Relaxed structures from a DFT study of these cases:
- bis(tert-butylimido)bis(dimethylamido)molybdenum adsorbed on a full inhibitor layer of acetic acid (bound by AcOH → C2H3O* + O* + ½ H2; 3.9 per nm²) on bare Mo(110)
- the reaction Mo(NtBu)2(NMe2)2 → Mo(NtBu)(NMe2)2* + NtBu* (Mo(NtBu)2(NMe2)2 = bis(tert-butylimido)bis(dimethylamido)molybdenum) at a full inhibitor layer of acetic acid (bound by AcOH → C2H3O* + O* + ½ H2; 3.9 per nm²) on bare Mo(110)
- the reaction Mo(NtBu)2(NMe2)2 → Mo(NtBu)2(NMe2)* + NMe2* (Mo(NtBu)2(NMe2)2 = bis(tert-butylimido)bis(dimethylamido)molybdenum) at a full inhibitor layer of acetic acid (bound by AcOH → C2H3O* + O* + ½ H2; 3.9 per nm²) on bare Mo(110)
- the reaction [O]* + Mo(NtBu)2(NMe2)2 → NMe2* + [O]Mo(NtBu)2(NMe2) (Mo(NtBu)2(NMe2)2 = bis(tert-butylimido)bis(dimethylamido)molybdenum) at a full inhibitor layer of acetic acid (bound by AcOH → C2H3O* + O* + ½ H2; 3.9 per nm²) on bare Mo(110)
- bis(tert-butylimido)bis(dimethylamido)molybdenum adsorbed on a full inhibitor layer of acetic acid (bound by AcOH → C2H3O* + O* + ½ H2; 3.9 per nm²), less one molecule per cell, on bare Mo(110)
- the reaction Mo(NtBu)2(NMe2)2 → Mo(NtBu)(NMe2)2* + NtBu* (Mo(NtBu)2(NMe2)2 = bis(tert-butylimido)bis(dimethylamido)molybdenum) at a full inhibitor layer of acetic acid (bound by AcOH → C2H3O* + O* + ½ H2; 3.9 per nm²), less one molecule per cell, on bare Mo(110)

They can include metastable forms and reference structures, such as a clean host or a free molecule. Learned potentials proposed many of the starting structures, and made any amorphous part.

A slab (C24H48Mo89N4O12), relaxed in r2SCAN+rVV10 with the first 44 atoms held:
177
Lattice="12.9631 0 0 -6.1003 11.8623 0 0 0 30" pbc="T T F"
Mo 6.482 0 6
Mo 9.15 0.539 6
Mo 11.819 1.078 6
Mo 1.525 1.618 6
Mo 4.194 2.157 6
Mo 6.863 2.696 6
Mo 9.532 3.235 6
Mo -0.762 3.774 6
Mo 1.906 4.314 6
Mo 4.575 4.853 6
Mo 7.244 5.392 6
Mo -3.05 5.931 6
Mo -0.381 6.47 6
Mo 2.288 7.01 6
Mo 4.957 7.549 6
Mo 7.625 8.088 6
Mo -2.669 8.627 6
Mo 0 9.166 6
Mo 2.669 9.706 6
Mo 5.338 10.245 6
Mo -4.957 10.784 6
Mo -2.288 11.323 6
Mo 0 0 8.223
Mo 2.669 0.539 8.223
Mo 5.338 1.078 8.223
Mo 8.007 1.618 8.223
Mo 10.676 2.157 8.223
Mo 0.381 2.696 8.223
Mo 3.05 3.235 8.223
Mo 5.719 3.774 8.223
Mo 8.388 4.314 8.223
Mo -1.906 4.853 8.223
Mo 0.763 5.392 8.223
Mo 3.431 5.931 8.223
Mo 6.1 6.47 8.223
Mo 8.769 7.01 8.223
Mo -1.525 7.549 8.223
Mo 1.144 8.088 8.223
Mo 3.813 8.627 8.223
Mo 6.482 9.166 8.223
Mo -3.813 9.706 8.223
Mo -1.144 10.245 8.223
Mo 1.525 10.784 8.223
Mo 4.194 11.323 8.223
Mo 1.534 1.629 10.448
Mo 1.886 4.327 10.418
Mo 4.601 4.848 10.427
Mo 9.894 5.933 10.441
Mo 2.321 7 10.424
Mo 0.024 9.153 10.383
Mo 0.383 11.834 10.431
Mo 9.143 0.56 10.48
Mo 11.826 1.078 10.47
Mo 4.188 2.167 10.461
Mo 6.856 2.707 10.457
Mo 9.512 3.251 10.512
Mo -0.768 3.759 10.453
Mo 7.262 5.415 10.46
Mo -0.388 6.476 10.461
Mo 4.986 7.555 10.501
Mo 7.631 8.112 10.468
Mo -2.646 8.652 10.508
Mo 2.691 9.714 10.452
Mo 5.332 10.266 10.462
Mo -4.916 10.8 10.473
Mo -2.288 11.342 10.499
Mo 0.011 0.143 12.572
Mo 3.063 3.291 12.567
Mo 5.746 3.82 12.62
Mo 0.787 5.427 12.55
Mo 3.383 5.917 12.644
Mo -1.538 7.589 12.633
Mo 1.199 8.088 12.611
Mo 3.882 8.648 12.624
Mo 1.474 10.725 12.631
Mo 5.376 1.097 12.654
Mo 7.961 1.568 12.7
Mo 10.676 2.191 12.692
Mo 0.272 2.8 12.706
Mo 8.43 4.247 12.688
Mo -1.826 4.927 12.67
Mo 6.053 6.45 12.672
Mo 8.824 7.081 12.726
Mo 6.582 9.282 12.694
Mo -3.907 9.819 12.744
Mo -1.085 10.273 12.741
Mo 2.676 0.651 12.757
Mo 4.208 11.295 12.752
O 1.837 6.566 13.845
O 4.504 7.085 13.81
O 8.694 0.01 13.852
O 9.111 2.737 13.896
O -0.255 4.36 13.9
O 4.968 9.783 13.872
C 4.578 2.449 14.098
O 9.434 5.541 14.15
O 7.164 7.651 14.107
O -0.37 8.622 14.14
O 11.495 0.578 14.178
C -0.528 1.573 14.249
C -2.391 6.375 14.221
C 0.646 9.569 14.25
O 3.224 2.161 14.305
C 8.159 8.624 14.293
C -2.003 11.29 14.312
O -3.379 11.15 14.358
H 6.007 3.956 14.818
C 5.195 3.277 15.19
C -1.865 6.429 15.623
H -0.871 6.874 15.646
H 5.669 0.089 15.651
C -0.081 1.84 15.65
H 0.739 2.556 15.668
H 4.465 3.906 15.706
H 2.168 4.513 15.738
C 1.159 9.644 15.656
C -1.489 11.688 15.666
C 8.415 8.83 15.755
H 1.922 10.417 15.75
H 5.711 2.648 15.923
H 1.606 8.677 15.911
H -3.594 9.322 15.924
H -1.804 5.409 16.017
H 4.027 0.657 16.068
H 0.249 0.906 16.119
H -0.917 2.247 16.23
H 7.205 4.983 16.246
H 3.866 8.118 16.195
H 7.624 9.457 16.181
H -2.526 7.009 16.272
H 5.603 7.916 16.319
H 8.391 7.868 16.273
H -1.628 10.839 16.348
H 0.354 9.835 16.369
H 4.884 9.527 16.525
H 2.867 2.397 16.725
H 2.269 5.992 16.705
C 4.752 8.461 16.73
C 2.078 4.921 16.759
H 7.503 2.592 17.028
H 8.745 5.402 16.997
H 1.034 4.763 17.071
C 7.67 5.317 17.174
H 7.262 6.299 17.419
C 2.83 2.845 17.728
N 3.006 4.281 17.665
H 9.011 2.977 17.853
C 7.925 2.949 17.969
H 1.859 2.584 18.174
C 4.613 8.204 18.231
H 3.612 2.385 18.338
C 7.388 4.343 18.319
H 2.483 8.597 18.297
N 4.412 6.796 18.44
N 5.966 4.275 18.566
H 6.754 8.137 18.579
H 3.487 10.026 18.598
H 7.675 2.236 18.756
Mo 4.407 5.086 18.795
C 3.393 8.953 18.783
H 6.024 9.731 18.842
C 5.877 8.656 18.97
H 9.156 4.908 19.455
C 8.074 4.847 19.598
H 7.695 5.837 19.859
H 3.298 8.789 19.858
H 5.794 8.437 20.036
H 7.871 4.171 20.43
H 2.371 6.197 20.544
N 3.953 4.822 20.69
H 5.436 3.431 21.173
C 2.92 5.634 21.301
C 4.682 4.041 21.666
H 2.201 5.005 21.843
H 3.345 6.351 22.019
H 4.001 3.379 22.218
H 5.18 4.687 22.404

A slab (C24H48Mo89N4O12), relaxed in r2SCAN+rVV10 with the first 44 atoms held:
177
Lattice="12.9631 0 0 -6.1003 11.8623 0 0 0 30" pbc="T T F"
Mo 6.482 0 6
Mo 9.15 0.539 6
Mo 11.819 1.078 6
Mo 1.525 1.618 6
Mo 4.194 2.157 6
Mo 6.863 2.696 6
Mo 9.532 3.235 6
Mo -0.762 3.774 6
Mo 1.906 4.314 6
Mo 4.575 4.853 6
Mo 7.244 5.392 6
Mo -3.05 5.931 6
Mo -0.381 6.47 6
Mo 2.288 7.01 6
Mo 4.957 7.549 6
Mo 7.625 8.088 6
Mo -2.669 8.627 6
Mo 0 9.166 6
Mo 2.669 9.706 6
Mo 5.338 10.245 6
Mo -4.957 10.784 6
Mo -2.288 11.323 6
Mo 0 0 8.223
Mo 2.669 0.539 8.223
Mo 5.338 1.078 8.223
Mo 8.007 1.618 8.223
Mo 10.676 2.157 8.223
Mo 0.381 2.696 8.223
Mo 3.05 3.235 8.223
Mo 5.719 3.774 8.223
Mo 8.388 4.314 8.223
Mo -1.906 4.853 8.223
Mo 0.763 5.392 8.223
Mo 3.431 5.931 8.223
Mo 6.1 6.47 8.223
Mo 8.769 7.01 8.223
Mo -1.525 7.549 8.223
Mo 1.144 8.088 8.223
Mo 3.813 8.627 8.223
Mo 6.482 9.166 8.223
Mo -3.813 9.706 8.223
Mo -1.144 10.245 8.223
Mo 1.525 10.784 8.223
Mo 4.194 11.323 8.223
Mo 1.534 1.63 10.448
Mo 1.887 4.327 10.42
Mo 4.601 4.847 10.428
Mo 9.894 5.931 10.441
Mo 2.322 7.001 10.425
Mo 0.025 9.152 10.383
Mo 0.384 11.835 10.43
Mo 9.144 0.561 10.479
Mo 11.827 1.078 10.47
Mo 4.186 2.167 10.462
Mo 6.854 2.707 10.457
Mo 9.513 3.251 10.51
Mo -0.768 3.761 10.454
Mo 7.261 5.414 10.461
Mo -0.387 6.478 10.462
Mo 4.986 7.556 10.503
Mo 7.63 8.111 10.467
Mo -2.647 8.65 10.508
Mo 2.691 9.715 10.453
Mo 5.333 10.266 10.464
Mo -4.916 10.799 10.473
Mo -2.289 11.342 10.496
Mo 0.012 0.146 12.574
Mo 3.067 3.291 12.571
Mo 5.74 3.817 12.623
Mo 0.785 5.428 12.552
Mo 3.384 5.919 12.647
Mo -1.533 7.585 12.634
Mo 1.204 8.087 12.613
Mo 3.884 8.65 12.629
Mo 1.478 10.724 12.628
Mo 5.375 1.093 12.652
Mo 7.96 1.563 12.697
Mo 10.678 2.194 12.685
Mo 0.272 2.803 12.709
Mo 8.429 4.242 12.681
Mo -1.829 4.936 12.67
Mo 6.047 6.445 12.674
Mo 8.826 7.085 12.73
Mo 6.585 9.28 12.697
Mo -3.905 9.822 12.74
Mo -1.083 10.268 12.733
Mo 2.673 0.651 12.755
Mo 4.214 11.292 12.756
O 8.699 0.008 13.849
O 1.838 6.563 13.845
O 4.502 7.091 13.817
O 9.114 2.733 13.887
O -0.261 4.364 13.901
O 4.971 9.779 13.882
C 4.568 2.436 14.101
O 9.443 5.511 14.142
O 7.168 7.65 14.097
O -0.37 8.629 14.139
O 11.494 0.591 14.182
C -2.433 6.402 14.227
C 0.649 9.575 14.248
C -0.523 1.581 14.252
O 3.213 2.15 14.304
C 8.162 8.623 14.29
C -2.001 11.293 14.298
O -3.378 11.148 14.353
H 5.973 3.933 14.881
C 5.18 3.221 15.223
H 5.678 0.08 15.635
C -1.955 6.491 15.645
C -1.482 11.692 15.648
C -0.083 1.854 15.656
H 0.762 2.543 15.677
C 1.158 9.664 15.655
H 1.921 10.438 15.738
H 4.429 3.804 15.76
H -1.192 7.258 15.759
C 8.412 8.828 15.753
H 5.701 2.571 15.935
H -1.519 5.525 15.924
H 1.597 8.697 15.926
H -3.583 9.291 15.928
H 4.049 0.67 16.051
H 0.207 0.916 16.143
H 7.546 1.591 16.094
H 3.394 5.577 16.075
H 5.955 5.893 16.072
H -0.912 2.297 16.219
H 7.839 4.133 16.229
H 7.639 9.485 16.168
H -2.788 6.691 16.321
H 8.351 7.873 16.278
H -1.63 10.845 16.33
H 0.353 9.871 16.363
H 9.228 1.287 16.49
H 9.554 3.82 16.475
H 3.231 7.278 16.463
H 5.716 7.595 16.456
C 8.242 1.468 16.926
C 3.349 6.286 16.903
C 5.837 6.601 16.893
C 8.6 3.953 16.99
H 2.434 1.534 17.349
H 7.942 0.592 17.507
H 2.472 6.056 17.511
H 6.744 6.579 17.501
H 8.657 4.835 17.633
H 2.567 3.259 17.749
C 8.257 2.715 17.82
C 4.625 6.243 17.751
C 2.683 2.251 18.145
N 4.771 4.924 18.309
H -2.16 11.815 18.363
H 10.3 2.41 18.481
N 6.975 2.865 18.46
H 4.389 8.258 18.52
N 4.037 2.045 18.612
C 9.309 2.531 18.924
C 4.503 7.243 18.909
H 1.948 2.107 18.952
Mo 5.389 3.428 18.991
C 4.26 0.7 19.101
H 5.319 0.54 19.313
H 9.085 1.644 19.52
H 3.635 7.006 19.527
H 5.395 7.205 19.537
H 9.324 3.4 19.583
H 3.695 0.512 20.026
N 5.545 3.679 20.935
H 3.747 4.763 21.02
H 7.369 2.689 21.205
C 4.574 4.47 21.666
C 6.654 3.277 21.774
H 5.032 5.383 22.074
H 7.172 4.154 22.19
H 4.164 3.899 22.509
H 6.301 2.675 22.623

A slab (C12H18Mo88O12), relaxed in r2SCAN+rVV10 with the first 44 atoms held:
130
Lattice="12.9631 0 0 -6.1003 11.8623 0 0 0 25" pbc="T T F"
Mo 6.482 0 6
Mo 9.15 0.539 6
Mo 11.819 1.078 6
Mo 1.525 1.618 6
Mo 4.194 2.157 6
Mo 6.863 2.696 6
Mo 9.532 3.235 6
Mo -0.762 3.774 6
Mo 1.906 4.314 6
Mo 4.575 4.853 6
Mo 7.244 5.392 6
Mo -3.05 5.931 6
Mo -0.381 6.47 6
Mo 2.288 7.01 6
Mo 4.957 7.549 6
Mo 7.625 8.088 6
Mo -2.669 8.627 6
Mo 0 9.166 6
Mo 2.669 9.706 6
Mo 5.338 10.245 6
Mo -4.957 10.784 6
Mo -2.288 11.323 6
Mo 0 0 8.223
Mo 2.669 0.539 8.223
Mo 5.338 1.078 8.223
Mo 8.007 1.618 8.223
Mo 10.676 2.157 8.223
Mo 0.381 2.696 8.223
Mo 3.05 3.235 8.223
Mo 5.719 3.774 8.223
Mo 8.388 4.314 8.223
Mo -1.906 4.853 8.223
Mo 0.763 5.392 8.223
Mo 3.431 5.931 8.223
Mo 6.1 6.47 8.223
Mo 8.769 7.01 8.223
Mo -1.525 7.549 8.223
Mo 1.144 8.088 8.223
Mo 3.813 8.627 8.223
Mo 6.482 9.166 8.223
Mo -3.813 9.706 8.223
Mo -1.144 10.245 8.223
Mo 1.525 10.784 8.223
Mo 4.194 11.323 8.223
Mo 6.861 2.721 10.421
Mo 4.597 4.847 10.424
Mo 9.891 5.935 10.443
Mo 2.323 7.004 10.441
Mo 0.028 9.153 10.41
Mo -2.256 11.303 10.39
Mo 9.146 0.563 10.473
Mo 11.838 1.081 10.471
Mo 1.517 1.635 10.476
Mo 4.184 2.156 10.471
Mo 9.493 3.264 10.472
Mo -0.784 3.761 10.481
Mo 1.893 4.289 10.489
Mo 7.255 5.434 10.456
Mo -0.378 6.472 10.457
Mo 4.977 7.569 10.511
Mo 7.612 8.112 10.462
Mo -2.652 8.636 10.5
Mo 2.687 9.725 10.451
Mo 5.34 10.282 10.479
Mo -4.922 10.792 10.452
Mo 0.381 11.856 10.464
Mo 5.709 3.797 12.533
Mo 0.762 5.459 12.55
Mo 0.042 0.172 12.625
Mo 2.728 0.522 12.629
Mo 5.35 1.12 12.607
Mo -1.512 7.543 12.602
Mo 1.206 8.105 12.634
Mo 3.883 8.664 12.643
Mo 1.559 10.699 12.627
Mo 7.969 1.563 12.675
Mo 10.675 2.193 12.665
Mo 3.1 3.307 12.657
Mo 8.417 4.258 12.67
Mo -1.823 4.904 12.68
Mo 3.391 5.887 12.678
Mo 6.055 6.44 12.678
Mo 8.826 7.077 12.723
Mo 6.568 9.332 12.7
Mo -3.849 9.788 12.653
Mo -1.072 10.28 12.708
Mo 4.226 11.309 12.774
Mo 0.302 2.817 13.025
O 1.851 6.58 13.843
O 4.508 7.107 13.805
O 8.694 0.045 13.87
O 9.058 2.755 13.857
O 4.981 9.798 13.907
O -0.31 4.501 13.974
O 11.564 0.695 14.131
O 7.183 7.661 14.075
O -0.43 8.682 14.115
C 4.347 0.069 14.18
C 1.623 1.314 14.219
O 9.429 5.492 14.157
C -2.52 6.455 14.214
C 8.133 8.682 14.246
C 0.579 9.643 14.239
O -2.613 10.824 14.173
O 1.951 2.665 14.326
C 11.853 2.061 14.417
H 5.74 0.961 15.549
H -5.615 11.84 15.501
C 4.738 0.522 15.56
C 1.303 0.699 15.557
C -2.063 6.668 15.63
C 8.349 8.936 15.706
C 0.946 9.855 15.675
C 11.376 2.475 15.769
H -1.153 6.082 15.801
H -1.823 7.712 15.821
H 1.591 10.725 15.785
H 2.171 0.163 15.946
H 4.051 1.292 15.92
H 10.311 2.254 15.885
H -1.427 3.544 15.903
H -3.777 9.612 15.869
H 1.487 8.971 16.03
H 7.444 9.378 16.134
H 8.535 7.993 16.228
H 1.037 1.485 16.266
H -2.832 6.327 16.326
H 0.055 9.968 16.297
H -1.367 11.549 16.266
H 11.919 1.938 16.552

A slab (C24H48Mo89N4O12, net moment 0.9 μB), relaxed in r2SCAN+rVV10 with the first 44 atoms held:
177
Lattice="12.9631 0 0 -6.1003 11.8623 0 0 0 30" pbc="T T F"
Mo 6.482 0 6
Mo 9.15 0.539 6
Mo 11.819 1.078 6
Mo 1.525 1.618 6
Mo 4.194 2.157 6
Mo 6.863 2.696 6
Mo 9.532 3.235 6
Mo -0.762 3.774 6
Mo 1.906 4.314 6
Mo 4.575 4.853 6
Mo 7.244 5.392 6
Mo -3.05 5.931 6
Mo -0.381 6.47 6
Mo 2.288 7.01 6
Mo 4.957 7.549 6
Mo 7.625 8.088 6
Mo -2.669 8.627 6
Mo 0 9.166 6
Mo 2.669 9.706 6
Mo 5.338 10.245 6
Mo -4.957 10.784 6
Mo -2.288 11.323 6
Mo 0 0 8.223
Mo 2.669 0.539 8.223
Mo 5.338 1.078 8.223
Mo 8.007 1.618 8.223
Mo 10.676 2.157 8.223
Mo 0.381 2.696 8.223
Mo 3.05 3.235 8.223
Mo 5.719 3.774 8.223
Mo 8.388 4.314 8.223
Mo -1.906 4.853 8.223
Mo 0.763 5.392 8.223
Mo 3.431 5.931 8.223
Mo 6.1 6.47 8.223
Mo 8.769 7.01 8.223
Mo -1.525 7.549 8.223
Mo 1.144 8.088 8.223
Mo 3.813 8.627 8.223
Mo 6.482 9.166 8.223
Mo -3.813 9.706 8.223
Mo -1.144 10.245 8.223
Mo 1.525 10.784 8.223
Mo 4.194 11.323 8.223
Mo 6.871 2.725 10.445
Mo 9.501 3.258 10.421
Mo -0.78 3.743 10.413
Mo 9.894 5.917 10.397
Mo -0.364 6.465 10.443
Mo 2.335 7.011 10.423
Mo 0.033 9.151 10.374
Mo -2.296 11.308 10.442
Mo 6.461 0.012 10.458
Mo 9.148 0.57 10.478
Mo 11.829 1.06 10.468
Mo 1.535 1.634 10.456
Mo 4.179 2.132 10.479
Mo 1.91 4.312 10.456
Mo 4.611 4.874 10.469
Mo 7.247 5.432 10.514
Mo 4.976 7.577 10.521
Mo 7.608 8.091 10.499
Mo -2.656 8.633 10.476
Mo 2.681 9.74 10.454
Mo 5.345 10.266 10.486
Mo -4.911 10.799 10.486
Mo 0.767 5.431 12.512
Mo 5.32 1.09 12.604
Mo 10.627 2.249 12.624
Mo 3.085 3.343 12.631
Mo 5.677 3.746 12.589
Mo -1.891 4.929 12.566
Mo -1.533 7.608 12.61
Mo 1.215 8.086 12.595
Mo 3.897 8.623 12.632
Mo 1.487 10.728 12.626
Mo 0.007 0.122 12.666
Mo 7.991 1.568 12.662
Mo 0.372 2.686 12.687
Mo 3.427 5.961 12.697
Mo 8.899 7.066 12.727
Mo -3.917 9.781 12.677
Mo -1.103 10.273 12.652
Mo 8.374 4.31 12.766
Mo 6.616 9.201 12.768
Mo 4.223 11.28 12.789
Mo 2.667 0.664 12.855
Mo 6.114 6.43 12.919
O -0.343 4.357 13.745
O 1.801 6.534 13.821
O 8.672 0.026 13.872
O 9.101 2.734 13.889
O 4.454 7.128 14.039
O 4.895 9.736 13.952
N 6.738 4.689 14.057
O -0.402 8.65 14.111
O 11.689 0.267 14.249
C 11.941 1.655 14.207
O 9.597 5.477 14.151
C -2.343 6.42 14.208
C 0.597 9.605 14.213
O 1.732 3.091 14.276
C 8.145 8.264 14.297
O -3.424 11.008 14.312
C -2.054 11.278 14.254
C 2.552 2.053 14.483
O 6.77 7.924 14.456
H 5.822 2.274 15.003
H 4.46 4.458 15.336
H 7.569 2.284 15.365
C 6.606 4.251 15.486
H -3.117 8.783 15.486
C -0.817 2.184 15.601
C 6.608 2.721 15.63
H -0.592 3.245 15.586
C -1.77 6.444 15.598
C -4.185 8.617 15.607
C 1.069 9.745 15.625
H 5.513 0.03 15.75
H -1.166 5.539 15.728
H 1.978 9.148 15.749
C -1.525 11.345 15.661
H 3.035 6.301 15.763
H -1.129 7.307 15.757
C 3.005 2.105 15.918
H 1.316 10.781 15.855
H 10.413 0.048 15.987
H 8.702 4.367 15.996
C 5.268 4.747 16.014
H -4.619 9.522 16.031
H -1.35 10.321 15.997
H 0.003 1.66 16.102
H 4.058 1.891 16.059
H 5.271 5.83 16.105
Mo 5.182 8.343 16.124
H 11.233 2.018 16.184
H 7.802 5.879 16.241
H 2.775 3.094 16.321
C 7.756 4.794 16.323
H -2.572 6.43 16.34
H 8.623 7.799 16.313
H 0.328 9.377 16.336
H 6.981 11.342 16.269
H -2.267 11.761 16.336
H 3.247 10.591 16.407
H 2.43 1.37 16.494
H 1.637 6.924 16.619
H 6.387 2.464 16.671
C 2.721 6.764 16.692
N 5.273 10.197 16.737
C 4.149 11.108 16.705
N 3.397 8.036 16.911
H 5.06 4.333 17.002
C 6.499 10.853 17.127
H 7.602 4.526 17.371
N 6.177 7.709 17.4
H 2.903 6.073 17.529
H 7.201 10.133 17.544
H 3.993 11.563 17.696
H 6.296 11.628 17.88
C 2.9 8.611 18.147
H 1.823 8.813 18.07
H 8.451 6.481 18.282
H 3.411 9.533 18.398
H 8.576 8.219 18.601
H 6.192 5.299 18.669
C 6.554 7.443 18.775
C 8.076 7.296 18.899
H 3.028 7.902 18.979
H 4.778 6.251 19.134
C 5.86 6.158 19.246
H 6.598 9.53 19.423
H 5.029 8.744 19.63
C 6.105 8.597 19.686
H 8.335 7.088 19.939
H 6.09 5.981 20.299
H 6.369 8.351 20.717

A slab (C12H18Mo88O12), relaxed in r2SCAN+rVV10 with the first 44 atoms held:
130
Lattice="12.9631 0 0 -6.1003 11.8623 0 0 0 25" pbc="T T F"
Mo 6.482 0 6
Mo 9.15 0.539 6
Mo 11.819 1.078 6
Mo 1.525 1.618 6
Mo 4.194 2.157 6
Mo 6.863 2.696 6
Mo 9.532 3.235 6
Mo -0.762 3.774 6
Mo 1.906 4.314 6
Mo 4.575 4.853 6
Mo 7.244 5.392 6
Mo -3.05 5.931 6
Mo -0.381 6.47 6
Mo 2.288 7.01 6
Mo 4.957 7.549 6
Mo 7.625 8.088 6
Mo -2.669 8.627 6
Mo 0 9.166 6
Mo 2.669 9.706 6
Mo 5.338 10.245 6
Mo -4.957 10.784 6
Mo -2.288 11.323 6
Mo 0 0 8.223
Mo 2.669 0.539 8.223
Mo 5.338 1.078 8.223
Mo 8.007 1.618 8.223
Mo 10.676 2.157 8.223
Mo 0.381 2.696 8.223
Mo 3.05 3.235 8.223
Mo 5.719 3.774 8.223
Mo 8.388 4.314 8.223
Mo -1.906 4.853 8.223
Mo 0.763 5.392 8.223
Mo 3.431 5.931 8.223
Mo 6.1 6.47 8.223
Mo 8.769 7.01 8.223
Mo -1.525 7.549 8.223
Mo 1.144 8.088 8.223
Mo 3.813 8.627 8.223
Mo 6.482 9.166 8.223
Mo -3.813 9.706 8.223
Mo -1.144 10.245 8.223
Mo 1.525 10.784 8.223
Mo 4.194 11.323 8.223
Mo 6.86 2.708 10.443
Mo 1.893 4.322 10.438
Mo 4.607 4.857 10.431
Mo 7.266 5.416 10.445
Mo 9.906 5.938 10.44
Mo 2.319 7.002 10.421
Mo 0.019 9.164 10.4
Mo 5.317 10.261 10.444
Mo 0.381 11.837 10.433
Mo 9.145 0.559 10.476
Mo 11.827 1.078 10.469
Mo 1.537 1.63 10.452
Mo 4.186 2.173 10.457
Mo 9.518 3.251 10.509
Mo -0.762 3.767 10.456
Mo -0.385 6.48 10.468
Mo 4.986 7.554 10.501
Mo 7.639 8.111 10.463
Mo -2.646 8.653 10.522
Mo 2.685 9.713 10.455
Mo -4.935 10.786 10.455
Mo -2.293 11.334 10.511
Mo 0.025 0.142 12.55
Mo 5.424 1.104 12.649
Mo 3.109 3.288 12.606
Mo 5.744 3.814 12.586
Mo 0.789 5.43 12.555
Mo -1.537 7.592 12.649
Mo 1.195 8.089 12.612
Mo 3.873 8.644 12.629
Mo 1.476 10.731 12.633
Mo 2.675 0.614 12.675
Mo 7.965 1.56 12.697
Mo 10.677 2.195 12.682
Mo 0.254 2.809 12.717
Mo 8.416 4.249 12.669
Mo -1.816 4.931 12.677
Mo 3.394 5.913 12.655
Mo 6.062 6.443 12.686
Mo 8.805 7.04 12.68
Mo 6.535 9.271 12.666
Mo 4.217 11.31 12.74
Mo -3.889 9.796 12.817
Mo -1.163 10.311 12.783
O 1.85 6.56 13.841
O 4.515 7.098 13.821
O 8.71 0.017 13.85
O 9.111 2.743 13.878
O -0.265 4.379 13.915
O 4.949 9.781 13.873
C 4.654 2.428 14.147
O 9.456 5.505 14.113
O 7.304 7.594 14.075
O -0.296 8.622 14.149
O 11.541 0.556 14.187
C -0.498 1.564 14.248
O 3.316 2.006 14.237
C -2.469 6.445 14.224
C 7.882 8.869 14.335
C 0.691 9.599 14.252
O -3.588 11.267 14.378
C -2.374 10.701 14.476
H 6.059 3.603 15.304
C 5.132 3.034 15.441
C -0.022 1.823 15.644
C 1.263 9.698 15.637
H 2.21 10.234 15.61
H 0.802 2.537 15.653
C -2.067 6.579 15.661
H -1.178 7.196 15.765
C 7.615 9.241 15.76
H 4.37 3.694 15.865
H -5.112 10.288 15.934
C -2.036 10.402 15.909
H 1.427 8.69 16.032
H 6.559 9.066 15.989
H -1.398 9.53 16.009
H 0.312 0.886 16.1
H -1.859 5.585 16.068
H -0.846 2.227 16.241
H 5.356 2.24 16.163
H -2.885 7.019 16.241
H 0.596 10.231 16.318
H -1.512 11.265 16.336
H 8.212 8.624 16.442
H -2.951 10.256 16.483
